Relaxed structures: Pnma CaTiO3(010) on I-42d CuBSe2(101)

2 cells of CaTiO3(010) on 2 of CuBSe2(101), with [001] along [010]; the film is strained by +0.9% and −1.7% in the plane and +0.4% along its normal. The learned potential PET-MAD placed the film on the substrate, for up to three pairs of terminations. DFT then relaxed up to 6 Å on each side of the interface, with the rest of the substrate held and the rest of the film rigid, and the same atoms of each slab alone.

The interface (16 B, 20 Ca, 16 Cu, 60 O, 32 Se and 20 Ti atoms), relaxed in r2SCAN+rVV10:
164
Lattice="5.2733 0 0 0 10.9908 0 0 0 50.4" pbc="T T F"
Se 3.919 0.525 6.729
Se 1.282 6.02 6.729
Se 3.727 3.812 7.427
Se 1.09 9.307 7.427
B 2.926 1.992 7.612
B 0.29 7.487 7.612
B 2.629 5.412 8.147
B 5.266 10.907 8.147
Se 1.237 1.632 8.542
Se 3.874 7.128 8.542
Cu 5.215 3.471 9.274
Cu 2.579 8.966 9.274
Se 1.568 5.069 9.901
Se 4.205 10.565 9.901
Cu 2.64 1.29 10.434
Cu 0.004 6.785 10.434
Se 3.953 3.096 11.25
Se 1.316 8.592 11.25
B 2.634 4.658 11.625
B 5.271 10.153 11.625
Se 1.075 0.86 12.193
Se 3.712 6.356 12.193
B 0 2.55 12.771
B 2.637 8.046 12.771
Se 1.318 4.124 13.136
Se 3.955 9.619 13.136
Cu 2.637 0.435 13.928
Cu 0 5.931 13.928
Se 4.198 2.125 14.507
Se 1.562 7.621 14.507
Cu 2.637 3.815 15.085
Cu 0 9.311 15.085
Se 1.318 0.127 15.877
Se 3.955 5.622 15.877
B 0 1.7 16.241
B 2.637 7.196 16.241
Se 1.075 3.39 16.82
Se 3.712 8.886 16.82
B 0 5.08 17.398
B 2.637 10.576 17.398
Se 3.955 1.159 17.763
Se 1.318 6.654 17.763
Cu 2.637 2.965 18.555
Cu 0 8.461 18.555
Se 4.175 4.663 19.105
Se 1.549 10.159 19.175
Cu 2.614 6.336 19.73
Cu 5.203 0.81 19.776
Se 1.296 2.649 20.424
Se 3.915 8.177 20.451
B 5.267 4.209 20.806
B 2.619 9.704 20.937
Se 0.997 5.924 21.396
Se 3.67 0.413 21.541
B 2.542 2.161 21.988
B 5.155 7.646 21.977
Se 3.966 3.666 22.32
Se 1.297 9.106 22.503
Cu 2.776 5.617 22.781
Cu 0.307 0.251 22.912
Se 4.286 7.136 23.722
Se 1.76 1.896 23.824
Cu 5.263 3.475 24.291
Cu 2.015 7.441 24.363
O 4.962 3.938 26.144
O 1.626 6.933 26.17
Ca 1.964 4.518 26.341
O 4.904 9.651 26.344
O 1.51 1.134 26.42
Ca 4.572 1.56 26.414
Ca 1.899 9.901 26.424
Ca 4.64 7.29 26.488
O 2.985 3.05 27.806
O 3.495 5.766 27.789
O 3.022 8.527 27.92
O 3.517 0.314 27.991
Ti 4.582 4.16 28.099
Ti 1.918 1.453 28.159
Ti 1.974 6.973 28.155
Ti 4.602 9.75 28.177
O 0.865 5.287 28.32
O 0.335 2.534 28.471
O 0.396 8.026 28.464
O 0.88 10.757 28.579
O 4.197 4.299 30.031
Ca 4.614 1.155 30.136
O 2.337 1.579 30.118
Ca 1.883 3.927 30.077
Ca 4.642 6.66 30.096
O 2.334 6.97 30.058
Ca 1.898 9.395 30.139
O 4.165 9.743 30.127
O 0.394 2.57 31.681
O 0.845 5.32 31.68
O 0.394 8.066 31.681
O 0.845 10.815 31.68
Ti 1.94 1.417 31.988
Ti 4.576 4.166 31.989
Ti 1.94 6.913 31.988
Ti 4.576 9.661 31.989
O 3.483 0.268 32.297
O 3.03 3.017 32.295
O 3.483 5.764 32.297
O 3.03 8.513 32.295
O 1.54 1.302 33.902
Ca 4.518 1.667 33.902
O 4.975 4.049 33.902
Ca 1.996 4.415 33.902
O 1.54 6.797 33.902
Ca 4.518 7.163 33.902
O 4.975 9.544 33.902
Ca 1.996 9.91 33.902
O 3.484 0.267 35.507
O 3.034 3.015 35.507
O 3.484 5.762 35.507
O 3.034 8.51 35.507
Ti 1.939 1.419 35.814
Ti 4.575 4.169 35.815
Ti 1.939 6.915 35.814
Ti 4.575 9.664 35.815
O 0.396 2.57 36.124
O 0.848 5.318 36.123
O 0.396 8.066 36.124
O 0.848 10.813 36.123
Ca 4.634 1.171 37.728
O 2.339 1.536 37.728
Ca 1.883 3.919 37.728
O 4.177 4.286 37.728
Ca 4.634 6.667 37.728
O 2.339 7.032 37.728
Ca 1.883 9.414 37.728
O 4.177 9.781 37.728
O 0.402 2.606 39.294
O 0.842 5.354 39.293
O 0.402 8.101 39.294
O 0.842 10.849 39.293
Ti 1.954 1.353 39.599
Ti 4.562 4.102 39.601
Ti 1.954 6.848 39.599
Ti 4.562 9.597 39.601
O 3.484 0.299 39.941
O 3.033 3.047 39.942
O 3.484 5.795 39.941
O 3.033 8.543 39.942
O 1.513 1.331 41.525
O 5.005 4.076 41.524
O 1.513 6.826 41.525
O 5.005 9.572 41.524
Ca 4.471 1.639 41.654
Ca 2.046 4.386 41.656
Ca 4.471 7.134 41.654
Ca 2.046 9.882 41.656
O 3.415 0.141 43.161
O 3.107 2.889 43.163
O 3.415 5.636 43.161
O 3.107 8.384 43.163
Ti 1.836 1.523 43.334
Ti 4.682 4.271 43.335
Ti 1.836 7.018 43.334
Ti 4.682 9.766 43.335
O 0.426 2.584 43.703
O 0.823 5.331 43.704
O 0.426 8.08 43.703
O 0.823 10.827 43.704

The strained slab of Pnma CaTiO3(010) alone (20 Ca, 60 O and 20 Ti atoms), relaxed in r2SCAN+rVV10:
100
Lattice="5.2733 0 0 0 10.9908 0 0 0 30.72" pbc="T T F"
O 1.598 1.313 6.64
O 4.904 4.061 6.641
O 1.598 6.809 6.64
O 4.904 9.556 6.641
Ca 4.632 1.755 6.841
Ca 1.87 4.503 6.841
Ca 4.632 7.25 6.841
Ca 1.87 9.998 6.841
O 3.516 0.336 8.264
O 2.986 3.084 8.264
O 3.516 5.831 8.264
O 2.986 8.579 8.264
Ti 1.933 1.511 8.503
Ti 4.568 4.259 8.503
Ti 1.933 7.006 8.503
Ti 4.568 9.754 8.503
O 0.35 2.544 8.818
O 0.879 5.291 8.818
O 0.35 8.039 8.818
O 0.879 10.787 8.818
Ca 4.616 1.195 10.491
O 2.323 1.556 10.457
Ca 1.886 3.942 10.492
O 4.178 4.304 10.457
Ca 4.616 6.69 10.491
O 2.323 7.051 10.457
Ca 1.886 9.438 10.492
O 4.178 9.8 10.457
O 0.387 2.602 12.05
O 0.838 5.351 12.049
O 0.387 8.097 12.05
O 0.838 10.847 12.049
Ti 1.933 1.449 12.357
Ti 4.569 4.198 12.358
Ti 1.933 6.944 12.357
Ti 4.569 9.693 12.358
O 3.476 0.3 12.666
O 3.023 3.049 12.664
O 3.476 5.795 12.666
O 3.023 8.544 12.664
O 1.533 1.333 14.27
Ca 4.511 1.699 14.271
O 4.968 4.08 14.271
Ca 1.989 4.446 14.271
O 1.533 6.829 14.27
Ca 4.511 7.194 14.271
O 4.968 9.576 14.271
Ca 1.989 9.941 14.271
O 3.477 0.298 15.876
O 3.027 3.046 15.875
O 3.477 5.794 15.876
O 3.027 8.542 15.875
Ti 1.932 1.451 16.183
Ti 4.568 4.2 16.184
Ti 1.932 6.946 16.183
Ti 4.568 9.696 16.184
O 0.389 2.602 16.493
O 0.841 5.35 16.492
O 0.389 8.097 16.493
O 0.841 10.845 16.492
Ca 4.627 1.203 18.097
O 2.332 1.568 18.097
Ca 1.876 3.95 18.097
O 4.17 4.317 18.097
Ca 4.627 6.699 18.097
O 2.332 7.064 18.097
Ca 1.876 9.446 18.097
O 4.17 9.813 18.097
O 0.395 2.638 19.663
O 0.835 5.385 19.662
O 0.395 8.133 19.663
O 0.835 10.881 19.662
Ti 1.947 1.385 19.967
Ti 4.555 4.133 19.97
Ti 1.947 6.88 19.967
Ti 4.555 9.629 19.97
O 3.477 0.331 20.31
O 3.026 3.079 20.311
O 3.477 5.827 20.31
O 3.026 8.574 20.311
O 1.506 1.362 21.893
O 4.998 4.108 21.893
O 1.506 6.858 21.893
O 4.998 9.604 21.893
Ca 4.464 1.671 22.023
Ca 2.039 4.418 22.025
Ca 4.464 7.166 22.023
Ca 2.039 9.914 22.025
O 3.408 0.173 23.53
O 3.1 2.92 23.531
O 3.408 5.668 23.53
O 3.1 8.416 23.531
Ti 1.829 1.554 23.703
Ti 4.675 4.302 23.704
Ti 1.829 7.05 23.703
Ti 4.675 9.798 23.704
O 0.419 2.616 24.072
O 0.816 5.363 24.073
O 0.419 8.111 24.072
O 0.816 10.858 24.073

The interface (16 B, 20 Ca, 16 Cu, 60 O, 32 Se and 20 Ti atoms), relaxed in r2SCAN+rVV10:
164
Lattice="5.2733 0 0 0 10.9908 0 0 0 50.4" pbc="T T F"
Se 3.919 0.525 6.84
Se 1.282 6.02 6.84
Se 3.727 3.812 7.538
Se 1.09 9.307 7.538
B 2.926 1.992 7.723
B 0.29 7.487 7.723
B 2.629 5.412 8.258
B 5.266 10.907 8.258
Se 1.237 1.632 8.653
Se 3.874 7.128 8.653
Cu 5.215 3.471 9.386
Cu 2.579 8.966 9.386
Se 1.568 5.069 10.012
Se 4.205 10.565 10.012
Cu 2.64 1.29 10.545
Cu 0.004 6.785 10.545
Se 3.953 3.096 11.361
Se 1.316 8.592 11.361
B 2.634 4.658 11.736
B 5.271 10.153 11.736
Se 1.075 0.86 12.304
Se 3.712 6.356 12.304
B 0 2.55 12.882
B 2.637 8.046 12.882
Se 1.318 4.124 13.248
Se 3.955 9.619 13.248
Cu 2.637 0.435 14.039
Cu 0 5.931 14.039
Se 4.198 2.125 14.618
Se 1.562 7.621 14.618
Cu 2.637 3.815 15.196
Cu 0 9.311 15.196
Se 1.318 0.127 15.988
Se 3.955 5.622 15.988
B 0 1.7 16.353
B 2.637 7.196 16.353
Se 1.075 3.39 16.931
Se 3.712 8.886 16.931
B 0 5.08 17.509
B 2.637 10.576 17.509
Se 3.955 1.159 17.874
Se 1.318 6.654 17.874
Cu 2.637 2.965 18.666
Cu 0 8.461 18.666
Se 4.18 4.653 19.227
Se 1.562 10.165 19.272
Cu 5.227 0.812 19.842
Cu 2.596 6.324 19.867
Se 1.322 2.619 20.57
Se 3.895 8.183 20.56
B 0.004 4.193 20.929
B 2.633 9.75 21.032
Se 0.955 5.939 21.547
Se 3.781 0.37 21.652
B 2.631 2.057 22.083
B 5.135 7.681 22.113
Se 3.978 3.615 22.434
Se 1.174 9.276 22.556
Cu 2.751 5.51 22.827
Se 4.032 7.171 23.724
Cu 5.243 0.19 23.756
Se 1.941 1.712 23.929
Cu 5.246 2.872 24.182
Cu 2.399 8.731 24.463
O 4.79 0.125 25.761
O 5.151 2.885 26.102
O 4.809 5.598 26.229
O 5.226 8.412 26.221
Ti 3.854 7.276 26.302
Ti 3.648 1.813 26.375
O 2.507 8.759 26.402
Ti 0.939 10.112 26.374
Ti 1.003 4.576 26.478
O 2.203 5.964 26.607
O 2.189 0.47 26.711
O 2.504 3.214 26.722
Ca 1.14 7.475 28.116
Ca 3.565 10.137 28.123
O 4.106 1.539 28.198
Ca 1.1 1.949 28.206
Ca 3.614 4.737 28.169
O 4.039 7.182 28.237
O 0.613 9.937 28.221
O 0.634 4.351 28.269
O 2.128 0.599 29.847
O 2.607 3.34 29.827
O 2.116 6.091 29.824
O 2.561 8.845 29.807
Ti 3.668 1.666 30.139
Ti 3.671 7.174 30.13
Ti 1.066 4.425 30.168
Ti 1.037 9.927 30.154
O 5.232 2.88 30.447
O 4.763 5.637 30.448
O 4.769 0.145 30.474
O 5.209 8.397 30.458
Ca 0.984 1.468 32.039
O 3.278 1.835 32.039
Ca 3.736 4.217 32.04
O 1.44 4.582 32.039
Ca 0.984 6.964 32.039
O 3.278 7.331 32.039
Ca 3.736 9.712 32.04
O 1.44 10.077 32.039
O 4.769 0.12 33.644
O 5.22 2.869 33.643
O 4.769 5.615 33.644
O 5.22 8.365 33.643
Ti 3.678 1.716 33.952
Ti 1.042 4.463 33.952
Ti 3.678 7.211 33.952
Ti 1.042 9.958 33.952
O 2.131 0.567 34.258
O 2.584 3.313 34.26
O 2.131 6.062 34.258
O 2.584 8.809 34.26
O 4.077 1.598 35.865
Ca 1.097 1.964 35.865
O 0.641 4.347 35.865
Ca 3.619 4.712 35.865
O 4.077 7.094 35.865
Ca 1.097 7.46 35.865
O 0.641 9.842 35.865
Ca 3.619 10.208 35.865
O 2.135 0.564 37.47
O 2.586 3.312 37.47
O 2.135 6.06 37.47
O 2.586 8.807 37.47
Ti 3.677 1.718 37.779
Ti 1.04 4.464 37.778
Ti 3.677 7.214 37.779
Ti 1.04 9.96 37.778
O 4.771 0.12 38.088
O 5.222 2.868 38.086
O 4.771 5.615 38.088
O 5.222 8.363 38.086
Ca 1.001 1.469 39.645
Ca 3.721 4.215 39.647
Ca 1.001 6.964 39.645
Ca 3.721 9.711 39.647
O 3.29 1.823 39.669
O 1.43 4.57 39.669
O 3.29 7.319 39.669
O 1.43 10.066 39.669
O 4.735 0.065 41.318
O 5.257 2.813 41.318
O 4.735 5.561 41.318
O 5.257 8.308 41.318
Ti 3.68 1.775 41.633
Ti 1.043 4.523 41.631
Ti 3.68 7.27 41.633
Ti 1.043 10.019 41.631
O 2.101 0.592 41.867
O 2.614 3.337 41.867
O 2.101 6.087 41.867
O 2.614 8.832 41.867
Ca 0.98 2.014 43.292
Ca 3.743 4.757 43.29
Ca 0.98 7.51 43.292
Ca 3.743 10.253 43.29
O 4.008 1.579 43.49
O 0.711 4.326 43.488
O 4.008 7.074 43.49
O 0.711 9.821 43.488

The strained slab of Pnma CaTiO3(010) alone (20 Ca, 60 O and 20 Ti atoms), relaxed in r2SCAN+rVV10:
100
Lattice="5.2733 0 0 0 10.9908 0 0 0 30.72" pbc="T T F"
O 4.787 0.161 6.641
O 5.173 2.908 6.641
O 4.787 5.656 6.641
O 5.173 8.403 6.641
Ti 3.764 1.843 7.007
Ti 0.92 4.59 7.007
Ti 3.764 7.338 7.007
Ti 0.921 10.086 7.006
O 2.195 0.459 7.186
O 2.491 3.206 7.187
O 2.195 5.954 7.186
O 2.491 8.701 7.186
Ca 1.129 1.958 8.684
Ca 3.556 4.707 8.685
Ca 1.128 7.453 8.684
Ca 3.556 10.202 8.684
O 4.09 1.658 8.818
O 0.595 4.406 8.818
O 4.09 7.153 8.818
O 0.595 9.901 8.818
O 2.116 0.622 10.4
O 2.568 3.369 10.4
O 2.116 6.117 10.4
O 2.569 8.865 10.4
Ti 3.647 1.674 10.741
Ti 1.035 4.421 10.741
Ti 3.647 7.17 10.741
Ti 1.036 9.916 10.741
O 4.758 0.177 11.056
O 5.201 2.924 11.056
O 4.758 5.672 11.056
O 5.201 8.42 11.055
Ca 0.967 1.49 12.622
O 3.261 1.858 12.622
Ca 3.718 4.239 12.622
O 1.423 4.604 12.622
Ca 0.967 6.986 12.622
O 3.261 7.353 12.622
Ca 3.718 9.734 12.622
O 1.423 10.099 12.622
O 4.751 0.142 14.227
O 5.202 2.892 14.226
O 4.751 5.638 14.227
O 5.202 8.387 14.226
Ti 3.66 1.738 14.535
Ti 1.024 4.485 14.534
Ti 3.66 7.233 14.535
Ti 1.024 9.98 14.534
O 2.114 0.589 14.841
O 2.567 3.336 14.843
O 2.114 6.085 14.841
O 2.567 8.831 14.843
O 4.059 1.621 16.448
Ca 1.08 1.986 16.448
O 0.624 4.369 16.448
Ca 3.602 4.735 16.448
O 4.059 7.116 16.448
Ca 1.08 7.482 16.448
O 0.624 9.864 16.448
Ca 3.602 10.23 16.448
O 2.117 0.587 18.052
O 2.568 3.334 18.053
O 2.117 6.082 18.052
O 2.568 8.83 18.053
Ti 3.659 1.74 18.361
Ti 1.022 4.487 18.36
Ti 3.659 7.236 18.361
Ti 1.022 9.982 18.36
O 4.753 0.142 18.67
O 5.205 2.89 18.669
O 4.753 5.638 18.67
O 5.205 8.385 18.669
Ca 0.983 1.491 20.228
Ca 3.704 4.237 20.23
Ca 0.983 6.986 20.228
Ca 3.704 9.733 20.23
O 3.272 1.845 20.252
O 1.412 4.593 20.252
O 3.272 7.341 20.252
O 1.412 10.088 20.252
O 4.718 0.087 21.901
O 5.24 2.835 21.9
O 4.718 5.583 21.901
O 5.24 8.33 21.9
Ti 3.663 1.797 22.216
Ti 1.025 4.546 22.214
Ti 3.663 7.292 22.216
Ti 1.025 10.041 22.214
O 2.083 0.614 22.45
O 2.083 6.11 22.45
O 2.597 3.359 22.45
O 2.597 8.854 22.45
Ca 0.963 2.037 23.875
Ca 3.725 4.779 23.872
Ca 0.963 7.532 23.875
Ca 3.725 10.275 23.872
O 3.99 1.601 24.073
O 0.694 4.348 24.071
O 3.99 7.097 24.073
O 0.694 9.844 24.071

The interface (16 B, 20 Ca, 16 Cu, 60 O, 32 Se and 20 Ti atoms), relaxed in r2SCAN+rVV10:
164
Lattice="5.2733 0 0 0 10.9908 0 0 0 50.4" pbc="T T F"
Se 1.959 2.655 6.641
Se 4.596 8.151 6.641
Cu 0.083 1.523 6.91
Cu 2.72 7.018 6.91
Cu 0.25 3.924 7.692
Cu 2.887 9.419 7.692
Se 3.881 0.511 8.242
Se 1.244 6.006 8.242
B 2.577 2.156 8.541
B 5.213 7.652 8.541
Se 3.709 3.82 9.17
Se 1.072 9.315 9.17
B 0.003 0.025 9.739
B 2.639 5.52 9.739
Se 1.303 1.599 10.106
Se 3.94 7.095 10.106
Cu 5.271 3.41 10.895
Cu 2.634 8.906 10.895
Se 1.562 5.089 11.47
Se 4.199 10.585 11.47
Cu 2.637 1.285 12.045
Cu 0 6.781 12.045
Se 3.955 3.092 12.837
Se 1.318 8.588 12.837
B 2.637 4.666 13.202
B 0 10.161 13.202
Se 1.075 0.86 13.78
Se 3.712 6.356 13.78
B 0 2.55 14.358
B 2.637 8.046 14.358
Se 1.318 4.124 14.723
Se 3.955 9.619 14.723
Cu 2.637 0.435 15.515
Cu 0 5.931 15.515
Se 4.198 2.125 16.093
Se 1.562 7.621 16.093
Cu 2.637 3.815 16.672
Cu 0 9.311 16.672
Se 1.318 0.127 17.464
Se 3.955 5.622 17.464
B 0 1.7 17.829
B 2.637 7.196 17.829
Se 1.075 3.39 18.407
Se 3.712 8.886 18.407
B 5.266 5.093 18.959
B 2.619 10.576 18.983
Se 3.933 1.153 19.345
Se 1.302 6.657 19.348
Cu 2.613 2.938 20.238
Cu 5.244 8.451 20.2
Se 4.187 4.698 20.654
Se 1.546 10.166 20.717
Cu 5.147 0.751 21.332
Cu 2.547 6.29 21.335
Se 1.14 2.599 22.039
Se 3.832 8.124 22.068
B 5.241 4.34 22.383
B 2.597 9.827 22.472
B 2.91 2.271 22.8
B 0.221 7.736 23.016
Se 3.672 0.447 23.18
Se 1.048 5.917 23.171
Se 3.812 3.783 23.701
Se 1.279 9.157 23.915
O 4.965 7.598 26.323
O 5.001 2.113 26.371
O 2.998 4.867 26.374
O 3.025 10.389 26.352
Ca 5.268 5.295 26.544
Ca 2.73 8.047 26.521
Ca 5.265 10.814 26.52
Ca 2.747 2.539 26.577
O 1.093 9.378 27.947
O 1.628 1.136 27.995
O 1.095 3.887 27.992
O 1.617 6.637 27.968
Ti 0.049 2.31 28.224
Ti 2.68 5.064 28.223
Ti 0.043 7.81 28.201
Ti 2.687 10.55 28.209
O 4.259 0.601 28.535
O 3.734 3.348 28.54
O 4.26 6.099 28.529
O 3.73 8.841 28.515
Ca 2.727 1.987 30.201
O 0.435 2.354 30.178
Ca 5.267 4.742 30.199
O 2.284 5.115 30.175
Ca 2.724 7.498 30.195
O 0.427 7.859 30.159
Ca 5.269 10.239 30.197
O 2.289 10.588 30.17
O 4.22 0.657 31.76
O 3.769 3.403 31.761
O 4.22 6.152 31.76
O 3.769 8.898 31.761
Ti 0.042 2.25 32.068
Ti 2.678 4.998 32.069
Ti 0.042 7.745 32.068
Ti 2.678 10.494 32.069
O 1.585 1.101 32.377
O 1.132 3.85 32.375
O 1.585 6.596 32.377
O 1.132 9.345 32.375
O 4.915 2.134 33.981
Ca 2.619 2.5 33.982
O 3.077 4.881 33.981
Ca 0.098 5.247 33.982
O 4.915 7.629 33.981
Ca 2.619 7.995 33.982
O 3.077 10.377 33.981
Ca 0.098 10.742 33.982
O 1.586 1.099 35.586
O 1.135 3.847 35.586
O 1.586 6.595 35.586
O 1.135 9.342 35.586
Ti 0.04 2.252 35.894
Ti 2.677 5.001 35.895
Ti 0.04 7.747 35.894
Ti 2.677 10.496 35.895
O 4.223 0.655 36.203
O 3.771 3.403 36.204
O 4.223 6.151 36.203
O 3.771 8.898 36.204
Ca 2.736 2.004 37.808
O 0.44 2.369 37.807
Ca 5.258 4.751 37.807
O 2.279 5.118 37.807
Ca 2.736 7.499 37.808
O 0.44 7.864 37.807
Ca 5.258 10.246 37.807
O 2.279 10.614 37.807
O 4.216 0.691 39.373
O 3.777 3.438 39.374
O 4.216 6.186 39.373
O 3.777 8.934 39.374
Ti 0.055 2.185 39.678
Ti 2.664 4.934 39.68
Ti 0.055 7.681 39.678
Ti 2.664 10.43 39.68
O 1.586 1.132 40.021
O 1.134 3.88 40.021
O 1.586 6.627 40.021
O 1.134 9.375 40.021
O 4.888 2.163 41.604
O 3.106 4.909 41.604
O 4.888 7.658 41.604
O 3.106 10.404 41.604
Ca 2.573 2.471 41.733
Ca 0.147 5.219 41.735
Ca 2.573 7.967 41.733
Ca 0.147 10.714 41.735
O 1.517 0.973 43.24
O 1.209 3.721 43.242
O 1.517 6.469 43.24
O 1.209 9.216 43.242
Ti 5.211 2.355 43.414
Ti 2.784 5.103 43.414
Ti 5.211 7.851 43.414
Ti 2.784 10.599 43.414
O 4.198 0.668 43.783
O 3.801 3.417 43.782
O 4.198 6.164 43.783
O 3.801 8.912 43.782
